Relaxed structures from a DFT study of a Si dangling bond (backed by three C) near the interface of SiO2 on the polar faces of 4H-SiC (model 2)

They can include metastable forms and reference structures, such as a clean host or a free molecule. Learned potentials proposed many of the starting structures, and made any amorphous part.

A reaction's end (C91H9O62Si119, net moment 1 μB), relaxed in r2SCAN:
281
Lattice="11.0972 0 0 -0.4268 11.089 0 -0.5752 0.4311 25.8088" pbc="T T T"
C 1.587 0.621 0.673
C 9.681 1.32 0.654
C 3.687 2.868 0.694
C 8.819 4.261 0.725
C 5.82 5.07 0.699
C 2.792 5.799 0.717
C 4.963 7.996 0.749
C 7.07 10.177 0.676
C 4.12 10.985 0.688
C 6.685 2.064 0.763
C 0.703 3.563 0.802
C -0.185 6.508 0.768
C 7.957 7.255 0.763
C 1.96 8.738 0.767
C 10.099 9.477 0.769
Si 3.265 1.136 1.334
Si 0.283 1.826 1.339
Si 8.394 2.544 1.339
Si 5.4 3.312 1.314
Si 7.548 5.526 1.335
Si 4.51 6.289 1.338
Si 3.681 9.229 1.303
Si 0.707 9.99 1.334
Si 8.807 10.699 1.291
Si 6.253 0.355 1.351
Si 2.404 4.073 1.375
Si 10.508 4.781 1.397
Si 1.526 7.024 1.375
Si 9.653 7.757 1.367
Si 6.662 8.462 1.362
C 6.248 0.353 3.237
C 3.265 1.114 3.228
C 0.273 1.831 3.234
C 8.39 2.565 3.233
C 5.399 3.328 3.216
C 7.53 5.526 3.233
C 4.529 6.274 3.234
C 6.672 8.486 3.249
C 3.685 9.249 3.213
C 0.699 9.989 3.231
C 8.791 10.707 3.204
C 2.407 4.062 3.257
C 10.512 4.792 3.272
C 1.546 7.02 3.258
C 9.66 7.754 3.255
Si 1.556 0.613 3.867
Si 9.662 1.336 3.856
Si 6.676 2.087 3.853
Si 3.694 2.835 3.868
Si 0.698 3.558 3.88
Si 8.803 4.291 3.872
Si 5.817 5.045 3.857
Si 2.828 5.786 3.877
Si -0.158 6.525 3.882
Si 7.954 7.255 3.867
Si 4.958 8.005 3.853
Si 1.976 8.755 3.857
Si 10.087 9.486 3.851
Si 7.098 10.213 3.86
Si 4.111 10.963 3.857
C 9.667 1.346 5.744
C 6.67 2.094 5.742
C 5.816 5.041 5.745
C 7.956 7.254 5.749
C 4.956 8.001 5.739
C 1.976 8.751 5.745
C 10.091 9.488 5.74
C 7.102 10.224 5.742
C 4.108 10.966 5.745
C 1.555 0.616 5.758
C 3.689 2.83 5.76
C 0.7 3.563 5.768
C 8.805 4.295 5.757
C 2.829 5.781 5.758
C -0.15 6.522 5.762
Si 10.943 0.119 6.389
Si 7.957 0.869 6.368
Si 4.969 1.599 6.39
Si 1.982 2.336 6.401
Si 10.089 3.069 6.396
Si 7.096 3.815 6.392
Si 4.112 4.556 6.396
Si 1.126 5.29 6.403
Si 9.243 6.018 6.379
Si 6.241 6.765 6.367
Si 3.244 7.509 6.372
Si 0.27 8.252 6.384
Si 8.386 8.988 6.363
Si 5.387 9.729 6.362
Si 2.404 10.471 6.389
C 8.387 8.989 8.244
C 5.387 9.727 8.246
C 7.962 0.885 8.252
C 4.971 1.602 8.291
C 1.982 2.338 8.3
C 10.093 3.073 8.297
C 7.097 3.821 8.294
C 4.11 4.559 8.296
C 1.129 5.289 8.304
C 9.255 6.01 8.26
C 6.243 6.763 8.253
C 3.232 7.504 8.252
C 0.269 8.25 8.281
C 2.402 10.473 8.286
C -0.584 11.209 8.288
Si 7.976 7.243 8.833
Si 4.936 7.988 8.841
Si 7.107 10.246 8.826
Si 1.547 0.615 8.923
Si 9.663 1.354 8.923
Si 6.681 2.097 8.921
Si 3.69 2.834 8.927
Si 0.701 3.567 8.937
Si 8.809 4.302 8.923
Si 5.814 5.052 8.923
Si 2.831 5.791 8.931
Si -0.15 6.525 8.92
Si 1.976 8.744 8.906
Si 10.084 9.479 8.902
Si 4.118 10.958 8.899
C 7.984 7.234 10.679
C 4.927 7.977 10.693
C 7.112 10.253 10.67
C 1.543 0.618 10.82
C 9.664 1.351 10.827
C 6.687 2.094 10.825
C 3.69 2.837 10.82
C 0.699 3.573 10.837
C 8.804 4.305 10.823
C 5.811 5.049 10.829
C 2.83 5.798 10.841
C -0.148 6.532 10.822
C 1.985 8.75 10.796
C 10.085 9.476 10.794
C 4.125 10.954 10.788
Si 6.673 8.491 11.113
Si 6.274 0.347 11.405
Si 3.266 1.099 11.421
Si 7.524 5.564 11.421
Si 9.639 7.748 11.418
Si 3.71 9.218 11.406
Si 0.702 9.97 11.433
Si 8.788 10.699 11.405
Si 0.265 1.854 11.487
Si 8.393 2.58 11.489
Si 5.4 3.314 11.472
Si 2.409 4.071 11.474
Si 10.508 4.809 11.457
Si 4.539 6.293 11.47
Si 1.558 7.048 11.475
C 6.669 8.481 12.838
C 6.305 0.316 13.314
C 3.287 1.089 13.306
C 10.492 4.831 13.348
C 7.507 5.597 13.321
C 9.604 7.751 13.347
C 3.757 9.213 13.312
C 0.704 9.96 13.334
C 8.771 10.664 13.301
C 0.25 1.869 13.435
C 8.404 2.582 13.434
C 5.408 3.292 13.395
C 2.414 4.078 13.379
C 1.556 7.086 13.393
C 4.551 6.305 13.458
Si 7.05 9.976 13.835
Si 1.566 0.606 13.925
Si 7.778 7.43 13.852
Si 5.205 8.071 13.876
Si 10.073 9.457 13.881
Si 4.173 10.945 13.851
Si 9.642 1.258 14.026
Si 6.701 2.025 13.995
Si 3.678 2.802 13.961
Si 0.681 3.635 14.009
Si 8.78 4.374 13.975
Si 5.84 5.042 13.967
Si 2.807 5.826 14.039
Si -0.181 6.566 13.957
Si 2.053 8.826 14.016
C 6.683 8.506 15.158
O 9.965 9.419 15.513
O 4.273 10.87 15.48
O 6.75 1.885 15.626
O 3.599 2.68 15.586
O 0.674 3.978 15.637
O 8.62 4.527 15.618
O 6.012 5.039 15.604
O -0.053 6.495 15.599
O 9.662 0.881 15.655
O 2.515 5.814 15.685
O 2.237 9.201 15.656
H 1.052 1.437 16.2
H 6.699 8.519 16.243
Si 1.014 5.454 16.269
H 0.78 2.083 16.441
Si 7.318 4.823 16.549
Si 3.181 10.251 16.501
Si 9.565 10.603 16.513
O 2.915 0.507 17.122
Si 3.556 2.021 17.052
Si 6.577 2.114 17.217
O 7.532 6.082 17.517
O 8.3 10.182 17.458
O -0.279 10.765 17.518
O 5.048 1.898 17.644
O 7.037 3.614 17.561
O 4.028 9.535 17.667
O 0.846 5.549 17.869
O 2.748 3.064 17.994
O 7.495 1.213 18.159
O 5.779 7.713 18.468
Si 7.903 11.082 18.757
O 0.719 1.808 18.916
Si 6.902 6.641 18.891
Si 4.476 8.57 18.86
Si 0.149 0.343 18.983
O 3.266 7.545 19.091
Si 1.912 2.768 19.346
O 9.707 0.431 19.483
Si 0.546 5.428 19.461
O 8.094 7.457 19.588
O 1.085 4.002 19.949
O 6.338 5.49 19.913
O 10.106 5.771 19.867
O -0.504 8.351 19.934
O 7.032 10.374 19.904
O 0.672 10.633 20.026
O 3.776 5.238 20.303
Si 9.496 7.216 20.314
O 4.737 9.334 20.269
O 5.292 0.8 20.364
O 2.916 2.124 20.428
O 1.406 6.436 20.381
Si 2.988 6.643 20.389
Si 5.674 10.556 20.759
Si 5.225 4.837 20.905
Si 0.192 9.419 20.948
Si 4.345 1.861 21.12
O 5.227 3.229 21.084
O 3.496 7.384 21.727
O 1.393 8.847 21.841
O 9.171 7.439 21.894
O 10.13 9.89 21.985
O 6.018 10.62 22.346
O 5.376 5.429 22.412
O 3.985 1.208 22.564
Si 2.704 8.415 22.667
Si 9.338 8.764 22.821
O 3.545 9.723 23.095
O 7.991 9.392 23.41
Si 6.989 10.641 23.639
Si 3.095 11.182 23.629
O 8.141 0.997 23.769
Si 5.503 4.704 23.845
O 1.479 11.058 23.865
O 4.58 3.37 24.035
O 7.017 4.191 23.96
O -0.425 1.142 24.084
O 1.89 2.494 24.125
O 2.7 4.935 24.059
O 2.445 7.635 24.055
O 10.224 8.306 24.095
O 9.361 3.372 24.202
O 0.448 6.025 24.231
O 8.959 6.011 24.21
Si 1.089 1.158 24.623
Si 9.281 1.8 24.596
Si 3.07 3.466 24.655
Si 8.388 4.58 24.692
Si 1.991 6.225 24.692
Si 10.254 6.829 24.75
O 6.232 10.382 25.047
O 4.146 0.556 25.054
O 5.221 5.772 25.051
H 6.105 2.438 25.479
H 0.126 4.015 25.516
H 7.361 7.712 25.475
H 4.424 8.415 25.463
H 1.349 9.155 25.482
H 9.55 9.865 25.486

A reaction's end (C91H9O62Si119, net moment 1 μB), relaxed in r2SCAN:
281
Lattice="11.0972 0 0 -0.4268 11.089 0 -0.5752 0.4311 25.8088" pbc="T T T"
C 9.684 1.321 0.649
C 1.592 0.622 0.664
C 3.691 2.871 0.688
C 8.819 4.263 0.718
C 5.82 5.074 0.7
C 2.794 5.802 0.713
C 4.964 7.998 0.747
C 7.072 10.179 0.68
C 4.124 10.985 0.691
C 6.687 2.066 0.758
C 0.705 3.564 0.796
C -0.184 6.51 0.763
C 7.956 7.257 0.759
C 1.962 8.739 0.762
C 10.1 9.478 0.761
Si 3.268 1.138 1.334
Si 0.287 1.827 1.338
Si 8.395 2.546 1.338
Si 5.403 3.315 1.316
Si 7.548 5.529 1.337
Si 4.512 6.292 1.342
Si 3.682 9.229 1.307
Si 0.709 9.991 1.332
Si 8.81 10.699 1.294
Si 6.255 0.357 1.355
Si 2.405 4.074 1.375
Si 10.508 4.781 1.396
Si 1.528 7.026 1.376
Si 9.653 7.759 1.366
Si 6.663 8.462 1.367
C 6.248 0.353 3.235
C 3.263 1.114 3.222
C 0.273 1.831 3.23
C 8.389 2.566 3.229
C 5.398 3.326 3.212
C 7.53 5.526 3.229
C 4.528 6.274 3.231
C 9.659 7.755 3.25
C 6.671 8.485 3.25
C 3.684 9.249 3.212
C 0.699 9.988 3.226
C 8.791 10.707 3.201
C 2.407 4.062 3.254
C 10.512 4.792 3.267
C 1.544 7.019 3.255
Si 10.087 9.486 3.849
Si 1.556 0.611 3.865
Si 9.66 1.336 3.857
Si 6.674 2.086 3.855
Si 3.695 2.833 3.867
Si 0.697 3.559 3.879
Si 8.803 4.293 3.873
Si 5.817 5.044 3.853
Si 2.827 5.788 3.879
Si -0.161 6.525 3.882
Si 7.955 7.252 3.869
Si 4.954 8.004 3.857
Si 1.976 8.754 3.859
Si 7.098 10.213 3.861
Si 4.109 10.964 3.856
C 9.663 1.344 5.742
C 6.667 2.094 5.742
C 5.812 5.041 5.741
C 7.953 7.252 5.749
C 4.953 8 5.739
C 1.971 8.749 5.745
C 10.087 9.486 5.736
C 7.098 10.223 5.741
C 4.105 10.965 5.742
C 1.551 0.615 5.754
C 3.685 2.829 5.756
C 0.694 3.564 5.764
C 8.8 4.295 5.756
C 2.825 5.78 5.757
C -0.155 6.522 5.761
Si 10.938 0.117 6.386
Si 7.952 0.867 6.366
Si 4.964 1.598 6.385
Si 1.976 2.337 6.397
Si 10.083 3.067 6.392
Si 7.091 3.815 6.391
Si 4.108 4.556 6.394
Si 1.122 5.29 6.4
Si 9.238 6.018 6.378
Si 6.237 6.765 6.369
Si 3.241 7.508 6.37
Si 0.264 8.251 6.383
Si 8.38 8.987 6.364
Si 5.384 9.727 6.363
Si 2.4 10.47 6.385
C 8.381 8.988 8.246
C 5.378 9.728 8.246
C 7.951 0.879 8.251
C 4.961 1.601 8.288
C 1.973 2.337 8.296
C 10.083 3.073 8.293
C 7.087 3.821 8.293
C 4.103 4.559 8.294
C 1.119 5.29 8.301
C 9.245 6.012 8.263
C 6.236 6.761 8.255
C 3.229 7.504 8.253
C 0.259 8.249 8.283
C 2.393 10.471 8.285
C -0.594 11.205 8.285
Si 7.963 7.246 8.84
Si 4.936 7.989 8.843
Si 7.098 10.238 8.83
Si 1.535 0.614 8.912
Si 9.652 1.351 8.914
Si 6.673 2.096 8.914
Si 3.68 2.836 8.918
Si 0.692 3.566 8.927
Si 8.799 4.299 8.919
Si 5.806 5.053 8.919
Si 2.822 5.788 8.927
Si -0.158 6.523 8.919
Si 1.968 8.739 8.901
Si 10.074 9.477 8.9
Si 4.11 10.956 8.891
C 7.98 7.228 10.692
C 4.916 7.974 10.701
C 7.104 10.252 10.68
C 1.535 0.613 10.813
C 9.652 1.344 10.82
C 6.675 2.091 10.821
C 3.682 2.831 10.816
C 0.686 3.573 10.829
C 8.795 4.3 10.823
C 5.804 5.048 10.835
C 2.823 5.792 10.84
C -0.156 6.525 10.829
C 1.975 8.743 10.796
C 10.076 9.469 10.804
C 4.117 10.949 10.786
Si 6.665 8.485 11.102
Si 6.266 0.344 11.394
Si 3.258 1.095 11.402
Si 0.251 1.853 11.449
Si 7.521 5.559 11.424
Si 9.632 7.738 11.426
Si 3.699 9.211 11.399
Si 0.696 9.963 11.418
Si 8.778 10.697 11.405
Si 8.382 2.574 11.467
Si 5.393 3.31 11.459
Si 2.396 4.066 11.45
Si 10.494 4.803 11.453
Si 4.526 6.292 11.464
Si 1.551 7.038 11.463
C 6.664 8.473 12.838
C 6.287 0.307 13.314
C 3.262 1.087 13.295
C 7.498 5.587 13.334
C 3.746 9.213 13.323
C 0.705 9.96 13.325
C 8.766 10.658 13.32
C 0.237 1.86 13.387
C 8.392 2.572 13.424
C 5.397 3.286 13.396
C 2.4 4.069 13.365
C 10.482 4.811 13.358
C 1.544 7.071 13.4
C 9.604 7.747 13.376
C 4.539 6.298 13.461
Si 7.041 9.97 13.833
Si 4.15 10.952 13.823
Si 1.537 0.612 13.872
Si 3.664 2.801 13.918
Si 7.772 7.423 13.858
Si 5.199 8.061 13.872
Si 10.08 9.456 13.883
Si 9.642 1.266 13.997
Si 6.691 2.016 13.969
Si 0.671 3.603 13.991
Si 8.764 4.355 13.976
Si 5.827 5.039 13.963
Si 2.798 5.808 14.031
Si -0.192 6.54 13.965
Si 2.039 8.806 13.981
C 6.675 8.507 15.164
H 1.491 0.616 15.341
O 10.066 9.474 15.535
O 4.201 10.938 15.485
O 6.735 1.862 15.61
O 3.558 2.663 15.568
O 0.691 3.854 15.649
O 8.581 4.461 15.63
O 5.978 5.032 15.61
O -0.062 6.407 15.61
O 9.734 0.943 15.651
O 2.5 5.747 15.682
O 2.222 9.166 15.667
H 6.693 8.518 16.25
Si 1.006 5.354 16.256
Si 7.281 4.789 16.545
Si 3.218 10.155 16.46
Si 9.651 10.676 16.495
Si 3.572 2.099 17.039
H 1.828 0.385 17.169
O 2.829 0.481 17.154
Si 6.557 2.076 17.188
O 7.536 6.036 17.521
O 8.441 10.218 17.489
O -0.163 10.934 17.506
O 5.019 1.767 17.61
O 6.932 3.587 17.564
O 4.046 9.574 17.686
O 0.849 5.455 17.862
O 2.783 3.097 18.01
O 7.48 1.18 18.124
O 5.829 7.744 18.431
Si 7.935 11.105 18.755
O 0.8 1.854 18.91
Si 6.926 6.644 18.876
Si 4.529 8.576 18.861
Si 0.154 0.427 19.036
O 3.325 7.546 19.066
Si 1.969 2.823 19.396
O 9.715 0.545 19.479
Si 0.562 5.431 19.456
O 8.126 7.465 19.551
O 6.339 5.528 19.918
O 10.128 5.783 19.865
O -0.494 8.378 19.919
O 7.087 10.384 19.907
O 1.125 4.029 20.012
O 0.658 10.67 20.043
O 3.784 5.239 20.297
O 1.429 6.479 20.319
Si 9.515 7.231 20.303
O 4.787 9.351 20.255
O 5.348 0.818 20.361
O 2.978 2.136 20.427
Si 3.012 6.655 20.369
Si 5.723 10.569 20.764
Si 5.239 4.858 20.915
Si 0.193 9.431 20.958
Si 4.405 1.871 21.14
O 5.269 3.247 21.077
O 3.508 7.407 21.7
O 1.406 8.857 21.822
O 9.178 7.451 21.874
O 10.127 9.897 21.982
O 6.044 10.621 22.344
O 5.372 5.449 22.415
O 4.024 1.204 22.561
Si 2.714 8.421 22.663
Si 9.342 8.762 22.825
O 3.555 9.73 23.077
O 7.993 9.382 23.406
Si 3.106 11.185 23.631
Si 7.006 10.642 23.651
O 8.161 0.994 23.758
Si 5.506 4.714 23.849
O 1.487 11.068 23.841
O 7.022 4.205 23.941
O 4.582 3.378 24.018
O 2.704 4.939 24.049
O 2.454 7.63 24.036
O -0.413 1.155 24.071
O 1.907 2.493 24.11
O 10.241 8.302 24.082
O 9.359 3.375 24.192
O 0.455 6.03 24.221
O 8.967 6.013 24.198
Si 1.098 1.163 24.619
Si 9.292 1.805 24.598
Si 3.076 3.472 24.655
Si 8.39 4.585 24.69
Si 1.996 6.225 24.693
Si 10.26 6.826 24.752
O 5.22 5.78 25.048
O 6.239 10.386 25.046
O 4.152 0.551 25.052
H 6.106 2.438 25.475
H 0.129 4.015 25.51
H 7.356 7.714 25.471
H 4.428 8.416 25.462
H 1.352 9.156 25.478
H 9.55 9.871 25.479

A reaction's end (C91H9O62Si119, net moment 1 μB), relaxed in r2SCAN:
281
Lattice="11.0972 0 0 -0.4268 11.089 0 -0.5752 0.4311 25.8088" pbc="T T T"
C 1.587 0.623 0.671
C 9.681 1.322 0.652
C 3.687 2.869 0.692
C 8.818 4.262 0.723
C 5.819 5.072 0.698
C 2.792 5.801 0.715
C 4.962 7.997 0.747
C 7.07 10.178 0.673
C 4.12 10.986 0.688
C 6.685 2.065 0.761
C 0.703 3.564 0.8
C -0.186 6.51 0.767
C 7.956 7.257 0.761
C 1.959 8.74 0.765
C 10.098 9.478 0.767
Si 6.253 0.356 1.349
Si 3.264 1.137 1.332
Si 0.283 1.827 1.337
Si 8.394 2.545 1.337
Si 5.4 3.314 1.312
Si 7.548 5.527 1.334
Si 4.509 6.291 1.337
Si 3.68 9.23 1.302
Si 0.707 9.992 1.332
Si 8.807 10.7 1.289
Si 2.403 4.075 1.373
Si 10.507 4.782 1.395
Si 1.526 7.026 1.374
Si 9.653 7.758 1.366
Si 6.662 8.463 1.36
C 6.247 0.354 3.236
C 3.264 1.115 3.226
C 0.272 1.832 3.232
C 8.389 2.567 3.231
C 5.397 3.329 3.214
C 7.528 5.527 3.232
C 4.528 6.276 3.232
C 6.67 8.488 3.247
C 3.684 9.25 3.212
C 0.698 9.99 3.229
C 8.789 10.709 3.202
C 2.406 4.064 3.255
C 10.511 4.793 3.271
C 1.545 7.021 3.256
C 9.658 7.755 3.254
Si 10.085 9.488 3.85
Si 1.554 0.614 3.865
Si 9.661 1.337 3.854
Si 6.675 2.088 3.851
Si 3.692 2.837 3.866
Si 0.697 3.56 3.878
Si 8.802 4.293 3.87
Si 5.816 5.047 3.855
Si 2.827 5.788 3.875
Si -0.159 6.526 3.881
Si 7.952 7.256 3.866
Si 4.956 8.006 3.852
Si 1.975 8.756 3.856
Si 7.097 10.214 3.858
Si 4.11 10.964 3.856
C 9.665 1.348 5.742
C 6.668 2.095 5.74
C 5.814 5.042 5.744
C 7.954 7.255 5.748
C 4.954 8.002 5.738
C 1.974 8.752 5.744
C 10.089 9.489 5.739
C 7.1 10.225 5.741
C 4.106 10.968 5.744
C 1.552 0.617 5.756
C 3.687 2.832 5.758
C 0.698 3.564 5.766
C 8.802 4.296 5.755
C 2.827 5.782 5.757
C -0.153 6.524 5.761
Si 10.94 0.12 6.386
Si 7.955 0.87 6.366
Si 4.967 1.6 6.388
Si 1.98 2.338 6.399
Si 10.087 3.07 6.393
Si 7.094 3.816 6.39
Si 4.109 4.558 6.394
Si 1.124 5.292 6.401
Si 9.24 6.019 6.378
Si 6.239 6.766 6.367
Si 3.242 7.51 6.371
Si 0.268 8.253 6.382
Si 8.384 8.989 6.361
Si 5.385 9.73 6.362
Si 2.402 10.472 6.387
C 7.957 0.886 8.25
C 8.384 8.99 8.243
C 5.384 9.728 8.246
C 4.968 1.603 8.289
C 1.979 2.34 8.297
C 10.089 3.075 8.294
C 7.094 3.822 8.292
C 4.107 4.56 8.295
C 1.126 5.291 8.302
C 9.253 6.012 8.259
C 6.24 6.764 8.253
C 3.23 7.505 8.252
C 0.267 8.252 8.28
C 2.399 10.473 8.285
C -0.587 11.21 8.286
Si 7.973 7.244 8.833
Si 4.933 7.989 8.841
Si 7.104 10.247 8.825
Si 1.544 0.616 8.92
Si 9.659 1.355 8.918
Si 6.677 2.098 8.919
Si 3.687 2.835 8.925
Si 0.698 3.569 8.932
Si 8.806 4.303 8.921
Si 5.811 5.053 8.922
Si 2.828 5.792 8.931
Si -0.152 6.526 8.919
Si 1.973 8.745 8.905
Si 10.081 9.48 8.901
Si 4.115 10.959 8.899
C 7.98 7.236 10.679
C 4.923 7.978 10.694
C 7.108 10.254 10.67
C 1.539 0.619 10.815
C 9.657 1.353 10.82
C 6.682 2.095 10.823
C 3.687 2.837 10.818
C 0.695 3.575 10.829
C 8.8 4.307 10.82
C 5.807 5.05 10.829
C 2.826 5.799 10.841
C -0.151 6.533 10.821
C 1.982 8.75 10.795
C 10.082 9.476 10.794
C 4.121 10.957 10.788
Si 6.669 8.492 11.114
Si 6.27 0.348 11.405
Si 3.261 1.101 11.421
Si 7.52 5.565 11.42
Si 9.636 7.749 11.419
Si 3.706 9.219 11.408
Si 0.699 9.97 11.43
Si 8.784 10.701 11.403
Si 0.259 1.857 11.473
Si 8.389 2.582 11.484
Si 5.396 3.315 11.473
Si 2.405 4.071 11.471
Si 10.505 4.81 11.454
Si 4.535 6.294 11.472
Si 1.555 7.049 11.477
C 6.665 8.482 12.839
C 6.298 0.318 13.315
C 3.27 1.088 13.303
C 10.491 4.829 13.343
C 7.503 5.598 13.319
C 3.753 9.215 13.315
C 0.702 9.966 13.325
C 8.766 10.666 13.301
C 0.244 1.869 13.404
C 8.4 2.584 13.428
C 5.402 3.291 13.398
C 2.41 4.077 13.375
C 1.553 7.089 13.399
C 9.603 7.751 13.351
C 4.547 6.305 13.462
Si 7.045 9.979 13.835
Si 1.546 0.613 13.913
Si 7.776 7.431 13.853
Si 5.201 8.072 13.877
Si 10.074 9.46 13.877
Si 4.162 10.95 13.85
Si 9.644 1.265 14.013
Si 6.699 2.026 13.994
Si 3.67 2.798 13.962
Si 0.677 3.624 13.999
Si 8.779 4.375 13.97
Si 5.838 5.042 13.969
Si 2.801 5.822 14.041
Si -0.183 6.56 13.96
Si 2.049 8.833 14.019
C 6.68 8.508 15.158
H 1.521 0.601 15.385
O 9.982 9.433 15.51
O 4.256 10.893 15.48
O 9.699 0.903 15.644
O 6.758 1.885 15.625
O 3.585 2.667 15.587
O 0.672 3.931 15.635
O 8.626 4.531 15.611
O 6.016 5.036 15.606
O -0.057 6.461 15.601
O 2.505 5.787 15.686
O 2.234 9.22 15.658
H 6.697 8.522 16.244
Si 1.007 5.413 16.268
H 0.902 1.88 16.441
Si 7.328 4.826 16.547
Si 3.184 10.261 16.514
Si 9.588 10.623 16.505
Si 3.558 2.029 17.064
O 2.936 0.51 17.177
Si 6.587 2.121 17.215
O 8.321 10.2 17.446
O 7.543 6.085 17.514
O -0.257 10.795 17.509
O 5.056 1.924 17.643
O 7.059 3.617 17.56
O 4.049 9.529 17.655
O 0.838 5.513 17.867
O 2.76 3.082 18.005
O 7.496 1.213 18.158
O 5.792 7.712 18.465
Si 7.915 11.088 18.751
O 0.728 1.823 18.92
Si 6.913 6.639 18.89
Si 4.49 8.569 18.854
Si 0.161 0.357 18.98
O 3.279 7.547 19.084
Si 1.924 2.777 19.355
O 9.718 0.441 19.477
Si 0.55 5.421 19.463
O 8.102 7.455 19.589
O 6.345 5.489 19.91
O 10.113 5.771 19.873
O -0.501 8.356 19.931
O 7.046 10.375 19.898
O 1.099 4.006 19.974
O 0.678 10.639 20.021
O 3.783 5.241 20.299
Si 9.504 7.217 20.316
O 4.75 9.336 20.262
O 5.307 0.803 20.363
O 2.927 2.121 20.429
O 1.413 6.446 20.364
Si 2.995 6.646 20.381
Si 5.688 10.557 20.753
Si 5.231 4.838 20.903
Si 0.196 9.425 20.944
Si 4.357 1.86 21.12
O 5.234 3.231 21.085
O 3.499 7.387 21.721
O 1.398 8.851 21.836
O 9.179 7.444 21.894
O 10.137 9.895 21.983
O 6.028 10.615 22.341
O 5.379 5.432 22.41
O 3.997 1.206 22.564
Si 2.707 8.417 22.663
Si 9.346 8.769 22.821
O 3.549 9.723 23.095
O 8.001 9.396 23.414
Si 6.994 10.642 23.637
Si 3.099 11.182 23.628
O 8.141 1 23.767
Si 5.504 4.706 23.843
O 1.482 11.06 23.862
O 4.581 3.373 24.034
O 7.018 4.192 23.959
O 2.445 7.635 24.049
O -0.424 1.144 24.082
O 1.892 2.495 24.123
O 2.701 4.937 24.057
O 10.232 8.308 24.095
O 9.362 3.375 24.201
O 0.448 6.024 24.23
O 8.959 6.014 24.209
Si 1.091 1.159 24.62
Si 9.283 1.803 24.595
Si 3.071 3.468 24.653
Si 8.389 4.582 24.691
Si 1.991 6.226 24.689
Si 10.255 6.83 24.749
O 5.221 5.774 25.049
O 6.233 10.383 25.044
O 4.148 0.557 25.054
H 6.105 2.439 25.477
H 0.125 4.017 25.515
H 7.36 7.713 25.473
H 4.422 8.417 25.461
H 1.349 9.156 25.481
H 9.549 9.866 25.485
